Relaxed surfaces of As5O6S6 (R-3m)

Miller indices refer to the conventional cell with roughly a = 6.8 Å, c = 50.8 Å. A slab's termination, or an adsorbate's site, needn't be the most stable one. Unless it was free, the lattice is the bulk crystal's, which may come from another functional.

A (01-15) slab (20 As, 24 O and 24 S atoms), relaxed in r2SCAN+rVV10:
68
Lattice="6.9987 0 0 3.4994 19.3811 0 0 0 22.3244" pbc="T T F"
O 2.142 2.666 6.807
O 4.857 2.666 6.807
As 3.499 1.525 7.074
As 6.999 16.366 7.129
O 3.499 5.019 7.22
S 6.999 9.088 7.211
S 3.499 13.067 7.348
As 1.9 4.274 7.548
As 5.099 4.274 7.548
S 1.619 7.841 7.504
S 5.38 7.841 7.504
S 5.115 11.81 7.647
S 8.883 11.81 7.647
O 5.631 15.452 7.839
O 8.367 15.452 7.839
As 3.499 18.411 7.806
O 6.999 17.798 8.192
As 6.999 0.795 8.926
O 3.499 1.505 8.871
O 2.129 3.85 9.281
O 4.869 3.85 9.281
S 1.62 7.536 9.547
S 5.378 7.536 9.547
As 5.402 15.067 9.577
As 8.596 15.067 9.577
S 5.127 11.52 9.69
S 8.871 11.52 9.69
S 6.999 6.284 9.848
O 6.999 14.324 9.92
As 3.499 2.922 9.97
S 3.499 10.283 10.009
As 6.999 17.842 9.997
O 5.644 16.687 10.284
O 8.353 16.687 10.284
O 4.854 18.916 12.041
O 9.143 18.916 12.041
S 3.499 5.939 12.316
As 3.499 17.761 12.327
O 6.999 1.898 12.404
As 3.499 13.3 12.354
S 6.999 9.938 12.476
S 1.872 4.702 12.634
S 5.127 4.702 12.634
As 1.597 1.155 12.747
As 5.402 1.155 12.747
S 1.62 8.686 12.778
S 5.378 8.686 12.778
O 4.869 12.372 13.043
O 9.128 12.372 13.043
As 6.999 15.427 13.399
O 3.499 14.717 13.453
O 3.499 17.805 14.133
O 1.368 0.77 14.485
O 5.631 0.77 14.485
As 6.999 17.192 14.519
S 1.884 4.412 14.678
S 5.115 4.412 14.678
S 1.619 8.381 14.82
S 5.38 8.381 14.82
As 5.099 11.948 14.777
As 8.899 11.948 14.777
S 3.499 3.155 14.976
S 6.999 7.134 15.113
O 3.499 11.203 15.105
As 3.499 19.237 15.196
As 3.499 14.697 15.25
O 4.857 13.556 15.517
O 9.14 13.556 15.517

A (01-18) slab (30 As, 36 O and 36 S atoms), relaxed in r2SCAN+rVV10 with the first 42 atoms held:
102
Lattice="6.9987 0 0 0 23.1262 0 0 0 28.0153" pbc="T T F"
S 1.622 5.191 11.339
S 5.377 5.191 11.339
S 0 6.473 11.275
As 0 19.023 11.797
As 3.499 9.94 11.883
S 1.877 0.646 12.342
S 5.122 0.646 12.342
O 2.132 8.852 12.297
O 4.867 8.852 12.297
S 3.499 22.49 12.405
As 3.499 14.18 12.957
O 2.14 15.365 13.018
O 4.859 15.365 13.018
S 0 3.227 13.348
S 1.627 4.504 13.29
S 5.372 4.504 13.29
O 3.499 11.008 13.313
As 0 11.615 13.277
As 1.9 8.005 13.864
As 5.098 8.005 13.864
O 3.499 7.197 13.991
O 3.499 17.53 14.024
As 1.9 16.723 14.152
As 5.098 16.723 14.152
As 0 13.112 14.739
O 3.499 13.719 14.702
S 1.627 20.223 14.725
S 5.372 20.223 14.725
S 0 21.5 14.667
O 2.14 9.362 14.997
O 4.859 9.362 14.997
As 3.499 10.548 15.058
S 3.499 2.237 15.61
S 1.877 0.955 15.674
S 5.122 0.955 15.674
O 2.132 15.875 15.718
O 4.867 15.875 15.718
As 3.499 14.787 16.132
As 0 5.704 16.218
S 0 18.254 16.74
S 1.622 19.536 16.677
S 5.377 19.536 16.677
S 3.499 10.649 6.94
S 1.884 9.363 6.983
S 5.115 9.363 6.983
As 0 14.082 7.528
O 1.367 13.012 7.973
O 5.632 13.012 7.973
As 0 18.421 8.637
O 1.358 19.591 8.673
O 5.641 19.591 8.673
As 3.499 15.835 8.809
S 1.878 8.673 8.931
S 5.121 8.673 8.931
O 0 15.186 8.93
S 3.499 7.392 8.981
As 1.598 12.195 9.553
As 5.401 12.195 9.553
O 0 11.389 9.697
O 0 21.759 9.672
As 1.599 20.954 9.802
As 5.4 20.954 9.802
As 3.499 17.281 10.32
S 1.882 1.344 10.397
S 5.117 1.344 10.397
S 3.499 2.626 10.361
O 0 17.942 10.368
O 1.36 13.577 10.658
O 5.639 13.577 10.658
As 0 14.761 10.686
O 1.368 20.102 11.37
O 5.631 20.102 11.37
O 1.368 4.625 16.645
O 5.631 4.625 16.645
As 0 9.966 17.329
O 1.36 11.15 17.357
O 5.639 11.15 17.357
S 1.882 0.257 17.618
S 5.117 0.257 17.618
O 0 6.785 17.647
As 3.499 7.446 17.696
S 3.499 22.101 17.654
As 1.599 3.774 18.213
As 5.4 3.774 18.213
O 0 2.968 18.343
O 0 13.338 18.318
As 1.598 12.533 18.462
As 5.401 12.533 18.462
S 3.499 17.335 19.034
O 0 9.541 19.085
S 1.878 16.054 19.084
S 5.121 16.054 19.084
As 3.499 8.892 19.206
O 1.358 5.136 19.342
O 5.641 5.136 19.342
As 0 6.306 19.379
O 1.367 11.715 20.042
O 5.632 11.715 20.042
As 0 10.645 20.487
S 1.884 15.364 21.032
S 5.115 15.364 21.032
S 3.499 14.078 21.075

A (0 1 -1 11) slab (30 As, 36 O and 36 S atoms), relaxed in r2SCAN+rVV10 with the first 44 atoms held:
102
Lattice="6.9987 0 0 3.4994 27.7035 0 0 0 26.0731" pbc="T T F"
O 4.867 26.425 10.798
O 9.131 26.425 10.798
S 6.999 20.705 10.955
S 5.372 21.975 11.098
S 8.625 21.975 11.098
S 5.372 14.435 11.357
S 8.625 14.435 11.357
S 6.999 15.705 11.499
O 2.132 9.985 11.657
O 4.867 9.985 11.657
As 3.499 8.846 11.896
O 6.999 0.692 12.138
As 3.499 1.298 12.197
O 3.499 24.525 12.212
As 5.098 25.343 12.212
As 8.899 25.343 12.212
As 6.999 3.88 12.283
O 1.36 5.041 12.529
O 5.639 5.041 12.529
S 5.122 18.097 12.897
S 8.876 18.097 12.897
S 6.999 12.175 13.039
S 3.499 19.373 13.035
S 5.377 13.451 13.176
S 8.621 13.451 13.176
O 4.859 26.507 13.544
O 9.138 26.507 13.544
As 3.499 27.668 13.79
As 3.499 2.547 13.876
O 6.999 3.152 13.935
As 1.599 6.205 13.861
As 5.4 6.205 13.861
O 6.999 7.023 13.861
As 6.999 22.702 14.177
O 5.631 21.563 14.417
O 8.366 21.563 14.417
S 3.499 15.843 14.574
S 5.126 17.113 14.717
S 8.872 17.113 14.717
S 1.873 9.573 14.975
S 5.126 9.573 14.975
S 3.499 10.843 15.118
O 1.368 5.123 15.275
O 5.631 5.123 15.275
As 3.499 4.926 6.989
O 2.135 3.777 7.15
O 4.863 3.777 7.15
As 6.999 7.613 7.678
S 5.116 19.258 7.71
S 8.881 19.258 7.71
S 3.499 20.531 7.862
O 3.499 1.774 8.428
As 1.906 2.587 8.461
As 5.093 2.587 8.461
O 3.499 5.624 8.63
As 3.499 8.758 8.686
O 2.144 9.913 8.908
O 4.855 9.913 8.908
S 5.381 22.958 9.28
S 8.617 22.958 9.28
As 6.999 6.435 9.406
S 3.499 17.007 9.385
S 6.999 24.237 9.426
S 5.117 18.283 9.529
S 8.881 18.283 9.529
O 2.129 3.639 9.89
O 4.869 3.639 9.89
As 3.499 4.772 10.213
As 1.9 11.073 10.244
As 5.099 11.073 10.244
O 3.499 11.89 10.244
O 3.499 8.008 10.317
As 3.499 27.556 10.562
As 6.999 3.992 15.511
O 6.999 19.658 15.829
As 5.399 20.475 15.829
As 8.598 20.475 15.829
O 6.999 23.541 15.756
As 6.999 26.776 15.86
O 2.129 0.206 16.183
O 4.869 0.206 16.183
S 5.381 13.265 16.544
S 8.616 13.265 16.544
S 3.499 7.311 16.647
S 6.999 14.541 16.688
As 3.499 25.113 16.667
S 1.881 8.59 16.793
S 5.117 8.59 16.793
O 5.643 21.635 17.165
O 8.354 21.635 17.165
As 6.999 22.79 17.387
O 6.999 25.924 17.443
As 1.906 1.258 17.612
As 5.093 1.258 17.612
O 3.499 2.07 17.646
S 6.999 11.017 18.211
S 1.617 12.29 18.363
S 5.382 12.29 18.363
As 3.499 23.936 18.395
O 2.135 0.068 18.923
O 4.863 0.068 18.923
As 6.999 26.622 19.084

A (0001) slab (10 As, 12 O and 12 S atoms), relaxed in r2SCAN+rVV10:
34
Lattice="6.9987 0 0 -3.4994 6.0611 0 0 0 27.871" pbc="T T F"
S 3.499 0.15 6.909
S 1.88 2.956 6.909
S 5.119 2.956 6.909
S 1.878 1.084 7.787
S 5.12 1.084 7.787
S 3.499 3.892 7.787
O 0 2.462 10.224
O -1.367 4.83 10.224
O 1.367 4.83 10.224
As -1.598 3.118 10.713
As 1.598 3.118 10.713
As 0 5.886 10.713
O -1.36 3.256 12.477
O 1.36 3.256 12.477
O 0 5.611 12.477
As 0 0 12.889
As 0 4.041 13.367
As 3.499 2.02 14.504
As 0 0 14.982
O 3.499 0.45 15.394
O 2.14 2.805 15.394
O 4.859 2.805 15.394
As 3.499 0.175 17.158
As 1.901 2.943 17.158
As 5.098 2.943 17.158
O 2.132 1.231 17.647
O 4.867 1.231 17.647
O 3.499 3.599 17.647
S 0 2.169 20.084
S -1.621 4.977 20.084
S 1.621 4.977 20.084
S -1.62 3.106 20.962
S 1.62 3.106 20.962
S 0 5.911 20.962

A (1 0 -1 10) slab (30 As, 36 O and 36 S atoms), relaxed in r2SCAN+rVV10 with the first 38 atoms held:
102
Lattice="6.9987 0 0 0 26.1107 0 0 0 26.4161" pbc="T T F"
O 3.499 4.749 10.78
As 3.499 6.528 11.085
As 0 8.807 11.491
S 3.499 24.538 11.637
S 3.499 19.248 11.728
O 0 10.586 11.797
O 3.499 14.265 11.899
As 3.499 3.419 11.969
O 2.14 6.572 12.271
O 4.859 6.572 12.271
As 3.499 10.675 12.399
As 1.9 14.463 12.693
As 5.098 14.463 12.693
S 1.877 24.714 12.908
S 5.122 24.714 12.908
O 2.132 3.927 13.016
O 4.867 3.927 13.016
S 1.873 19.418 12.995
S 5.126 19.418 12.995
S 1.873 0.607 13.421
S 5.126 0.607 13.421
O 2.132 16.098 13.4
O 4.867 16.098 13.4
S 1.877 21.422 13.508
S 5.122 21.422 13.508
As 1.9 5.561 13.723
As 5.098 5.561 13.723
As 3.499 9.35 14.017
O 2.14 13.453 14.145
O 4.859 13.453 14.145
As 3.499 16.606 14.447
O 3.499 5.76 14.517
O 0 9.439 14.619
S 3.499 0.777 14.688
S 3.499 21.598 14.779
As 0 11.218 14.925
As 3.499 13.497 15.331
O 3.499 15.275 15.637
O 0 0.249 6.867
As 0 1.977 7.337
S 0 19.893 7.801
S 0 14.563 7.862
As 0 24.936 7.951
O 0 9.578 8.072
As 0 6.013 8.347
O 1.369 1.951 8.491
O 5.63 1.951 8.491
As 1.594 9.783 8.857
As 5.405 9.783 8.857
O 1.366 25.371 9.035
O 5.633 25.371 9.035
S 1.62 14.723 9.132
S 5.379 14.723 9.132
S 1.615 20.067 9.072
S 5.384 20.067 9.072
S 1.626 22.079 9.541
S 5.372 22.079 9.541
O 1.367 11.411 9.569
O 5.632 11.411 9.569
S 1.624 16.732 9.632
S 5.375 16.732 9.632
As 1.601 0.833 9.865
As 5.398 0.833 9.865
As 0 4.769 10.027
O 1.364 8.768 10.307
O 5.634 8.768 10.307
As 0 11.92 10.614
O 0 0.991 10.666
S 0 22.281 10.801
S 0 16.917 10.897
S 0 3.108 15.519
S 0 23.855 15.615
As 0 8.105 15.802
O 0 19.034 15.751
O 1.364 11.257 16.109
O 5.634 11.257 16.109
As 0 15.256 16.389
As 1.601 19.192 16.551
As 5.398 19.192 16.551
S 1.624 3.293 16.784
S 5.375 3.293 16.784
O 1.367 8.614 16.847
O 5.632 8.614 16.847
S 1.626 24.056 16.875
S 5.372 24.056 16.875
S 1.62 5.302 17.284
S 5.379 5.302 17.284
S 1.615 26.069 17.344
S 5.384 26.069 17.344
O 1.366 20.764 17.381
O 5.633 20.764 17.381
As 1.594 10.242 17.559
As 5.405 10.242 17.559
O 1.369 18.074 17.925
O 5.63 18.074 17.925
As 0 14.011 18.069
O 0 10.447 18.344
As 0 21.199 18.465
S 0 0.132 18.615
S 0 5.462 18.554
As 0 18.048 19.079
O 0 19.776 19.549

A (10-17) slab (30 As, 36 O and 36 S atoms), relaxed in r2SCAN+rVV10 with the first 44 atoms held:
102
Lattice="6.9987 0 0 -3.4994 21.7622 0 0 0 28.9179" pbc="T T F"
As 3.499 4.734 11.547
O 3.499 8.356 11.689
As -1.599 21.229 11.948
As 1.599 21.229 11.948
S 0 16.35 12.054
S 3.499 13.29 12.399
As 1.9 8.411 12.505
As 5.098 8.411 12.505
O 0 21.284 12.764
As 3.499 3.144 12.906
S 3.499 18.514 13.243
O 0 3.126 13.514
O 2.132 9.895 13.489
O 4.867 9.895 13.489
S -1.873 13.234 13.676
S 1.873 13.234 13.676
O 2.14 7.16 13.756
O 4.859 7.16 13.756
As 0 4.823 14.129
As 0 1.606 14.45
S -1.877 15.116 14.534
S 1.877 15.116 14.534
S -1.877 18.463 14.525
S 1.877 18.463 14.525
As 3.499 10.211 14.609
As 3.499 6.994 14.931
O 1.36 4.656 15.304
O 5.639 4.656 15.304
S -1.873 20.345 15.384
S 1.873 20.345 15.384
O 3.499 8.691 15.546
O 1.368 1.921 15.571
O 5.631 1.921 15.571
S 3.499 15.065 15.817
As 0 8.673 16.153
O 0 12.295 16.295
As 1.599 3.406 16.555
As 5.4 3.406 16.555
S 3.499 20.288 16.661
S 0 17.229 17.006
As -1.599 12.35 17.111
As 1.599 12.35 17.111
O 0 3.461 17.371
As 0 7.083 17.513
As 0 0.798 6.832
O 0 4.463 7.08
S 0 9.347 7.769
As 1.593 4.512 7.891
As 5.406 4.512 7.891
As 3.499 20.946 8.158
S 0 14.604 8.641
O 1.367 5.968 8.909
O 5.632 5.968 8.909
O 0 20.941 8.906
S 1.619 9.278 9.05
S 5.38 9.278 9.05
O 1.362 3.233 9.115
O 5.637 3.233 9.115
As 3.499 0.866 9.521
As 0 19.421 9.841
S -1.624 11.166 9.897
S 1.624 11.166 9.897
S -1.614 14.518 9.922
S 1.614 14.518 9.922
As 0 6.268 10.033
As 0 3.05 10.288
O 2.14 0.718 10.693
O 4.859 0.718 10.693
S -1.631 16.396 10.783
S 1.631 16.396 10.783
O 0 4.73 10.939
O -1.369 19.748 10.963
O 1.369 19.748 10.963
S 0 11.125 11.176
S 3.499 0.689 17.888
O 3.499 7.072 18.123
O -1.367 13.81 18.126
O 1.367 13.81 18.126
O -1.366 11.076 18.346
O 1.366 11.076 18.346
S -1.628 17.175 18.278
S 1.628 17.175 18.278
As 3.499 8.763 18.744
As 3.499 5.551 19.058
S -1.615 19.052 19.141
S 1.615 19.052 19.141
S 1.876 0.648 19.167
S 5.123 0.648 19.167
As 0 14.111 19.257
As 0 10.902 19.505
O 2.142 8.608 19.926
O 4.857 8.608 19.926
S 1.88 2.536 20.015
S 5.119 2.536 20.015
O 2.133 5.874 20.176
O 4.865 5.874 20.176
O 0 12.573 20.162
S 0 18.968 20.422
As 1.908 7.348 21.169
As 5.091 7.348 21.169
S 3.499 2.469 21.294
O 3.499 7.413 21.981
